Relaxed structures from a DFT study of the aqueous cleavage of the Si-F bond of Si(OSiH3)3-F (a cluster model of fluorinated SiO2) by water (helped by HF); 3 further explicit waters

They can include metastable forms and fragments. Learned potentials proposed many of the starting structures.

The reactants' complex (2 F, 18 H, 7 O and 4 Si atoms, singlet), relaxed in B3LYP-D4 in a continuum of water:
31
pbc="F F F"
Si -0.988 2.419 -2.116
O -1.599 0.905 -1.865
Si -1.519 -0.64 -1.453
O -1.584 -0.866 0.15
Si -2.041 -0.125 1.57
O -0.286 -1.442 -2.088
Si 1.235 -1.524 -2.729
F -2.846 -1.324 -2.053
O 1.99 -0.839 1.101
F 1.109 0.754 -0.411
O 0.821 2.575 1.626
O 0.311 -2.952 0.963
O 1.614 0.587 3.354
H -1.981 3.147 -2.941
H -0.817 3.111 -0.822
H 0.298 2.337 -2.841
H -2.006 1.343 1.39
H -3.413 -0.565 1.911
H -1.091 -0.551 2.617
H 1.215 -2.593 -3.754
H 2.203 -1.874 -1.668
H 1.591 -0.233 -3.357
H 1.508 0.007 0.259
H 1.268 1.361 2.842
H -0.444 -2.465 0.585
H -0.109 2.836 1.699
H 0.86 2.014 0.822
H 1.42 -1.655 1.083
H 0.566 -3.589 0.278
H 1.867 -0.421 1.997
H 0.851 0.257 3.853

The products' complex (2 F, 18 H, 7 O and 4 Si atoms, singlet), relaxed in B3LYP-D4 in a continuum of water:
31
pbc="F F F"
Si 3.104 0.351 0.018
O 1.621 0.772 0.605
Si 0.031 0.97 0.426
O -0.422 0.594 -1.101
Si -1.168 1.321 -2.4
O -0.382 2.506 0.711
Si 0.04 4.066 1.043
F -3.02 -1.066 0.835
O -0.692 -0.044 1.477
F 1.785 -2.985 0.413
O 0.839 -2.064 2.434
O -2.399 -2.836 -0.626
O 0 -2.224 -1.534
H 2.948 -0.376 -1.262
H 3.892 1.587 -0.2
H 3.779 -0.503 1.019
H -0.384 2.505 -2.821
H -1.21 0.314 -3.481
H -2.538 1.731 -2.017
H -0.455 4.93 -0.052
H 1.515 4.172 1.147
H -0.588 4.464 2.324
H 0.234 -1.33 2.153
H -1.601 -0.386 1.278
H 0.672 -2.508 -0.879
H 1.385 -2.615 1.279
H 0.279 -2.71 2.893
H -2.766 -1.851 0.169
H -2.995 -2.898 -1.39
H -0.022 -1.251 -1.464
H -1.483 -2.636 -0.997

An intermediate (2 F, 18 H, 7 O and 4 Si atoms, singlet), relaxed in B3LYP-D4 in a continuum of water:
31
pbc="F F F"
Si -0.031 -0.365 -3.148
O -0.009 0.181 -1.578
Si 0.827 -0.391 -0.244
O 2.423 -0.002 -0.019
Si 3.853 -0.694 -0.457
O 0.018 -1.377 0.842
Si -0.067 -3.033 0.943
F 0.353 0.979 0.651
O -2.563 2.084 1.386
F 1.298 -1.807 -1.162
O -1.862 -0.124 2.457
O -2.324 1.635 -1.118
O -0.347 3.378 1.702
H -0.825 0.633 -3.904
H 1.336 -0.426 -3.712
H -0.691 -1.686 -3.258
H 4.928 0.17 0.089
H 3.996 -2.055 0.116
H 3.997 -0.761 -1.931
H -0.872 -3.314 2.156
H 1.277 -3.632 1.103
H -0.751 -3.617 -0.233
H -2.51 1.924 0.367
H -1.765 2.683 1.595
H -1.175 -0.537 1.88
H -2.34 1.177 1.825
H -2.564 -0.787 2.545
H -2.266 2.453 -1.636
H -1.456 1.181 -1.244
H -0.049 3.519 2.614
H 0.164 2.609 1.374

An intermediate (2 F, 18 H, 7 O and 4 Si atoms, singlet), relaxed in B3LYP-D4 in a continuum of water:
31
pbc="F F F"
Si -0.439 1.72 -2.279
O 0.019 0.723 -1.029
Si -0.698 -0.7 -0.486
O 0.305 -0.699 0.968
Si 1.455 -1.827 1.36
O -0.038 -2.16 -0.935
Si -0.142 -3.166 -2.233
F -1.707 -0.717 -1.918
O -2.084 -0.577 0.459
F 1.876 2.813 1.895
O 0.005 1.174 2.635
O -2.37 1.722 1.937
O 2.401 1.446 0.023
H 0.451 2.903 -2.18
H -0.236 1.079 -3.598
H -1.845 2.158 -2.129
H 0.869 -3.163 1.617
H 2.522 -1.932 0.339
H 2.064 -1.336 2.622
H -1.508 -3.726 -2.374
H 0.237 -2.469 -3.486
H 0.811 -4.276 -1.99
H -0.95 1.515 2.442
H -2.894 -0.614 -0.072
H 2.138 2.239 1.044
H 0.669 1.888 2.413
H 0.152 0.397 1.951
H -3.034 1.63 2.638
H -2.417 0.887 1.408
H 2.852 1.933 -0.686
H 1.534 1.135 -0.357

An intermediate (2 F, 18 H, 7 O and 4 Si atoms, singlet), relaxed in B3LYP-D4 in a continuum of water:
31
pbc="F F F"
Si 0.514 1.441 -2.39
O 0.152 0.472 -1.086
Si 0.221 0.805 0.55
O 1.701 0.775 1.275
Si 2.878 1.885 1.595
O -1.193 0.967 1.38
Si -2.243 2.202 1.687
F 0.326 2.499 0.251
O 0.105 -1.017 0.932
F 0.331 -3.416 -2.332
O 1.867 -2.522 -0.256
O -2.306 -2.16 0.607
O -1.313 -1.723 -1.923
H 0.484 0.546 -3.57
H -0.495 2.51 -2.562
H 1.865 2.028 -2.245
H 3.975 1.161 2.279
H 3.398 2.488 0.344
H 2.371 2.956 2.487
H -3.39 1.615 2.42
H -2.728 2.811 0.426
H -1.607 3.244 2.529
H 0.786 -1.624 0.49
H -0.791 -1.442 0.858
H -0.4 -2.694 -2.168
H 1.408 -2.95 -1.012
H 2.192 -3.249 0.296
H -3.065 -1.645 0.927
H -2.429 -3.055 0.963
H -0.795 -0.933 -1.638
H -1.816 -1.974 -1.113
